Relaxed surfaces of BaTe (Fm-3m)

Miller indices refer to the conventional cell with roughly a = 7.0 Å. A slab's termination, or an adsorbate's site, needn't be the most stable one. Unless it was free, the lattice is the bulk crystal's, which may come from another functional.

A (100) slab with S added as an adsorbate (3 Ba, 1 S and 3 Te atoms), relaxed in r2SCAN+rVV10 with the first 4 atoms held:
7
Lattice="4.9609 0 0 0 4.9609 0 0 0 22.8158" pbc="T T F"
Te 2.48 2.48 6.646
Ba 0 0 6.722
Te 0 0 10.158
Ba 2.48 2.48 10.158
Te 2.964 2.486 13.517
Ba 0.524 0.003 14.03
S 1.645 2.483 15.536

A (100) slab (3 Ba and 3 Te atoms), relaxed in r2SCAN+rVV10 with the first 4 atoms held:
6
Lattice="4.9609 0 0 0 4.9609 0 0 0 22.8158" pbc="T T F"
Te 2.48 2.48 6.646
Ba 0 0 6.722
Te 0 0 10.158
Ba 2.48 2.48 10.158
Ba 0.006 0 13.595
Te 2.482 2.48 13.666
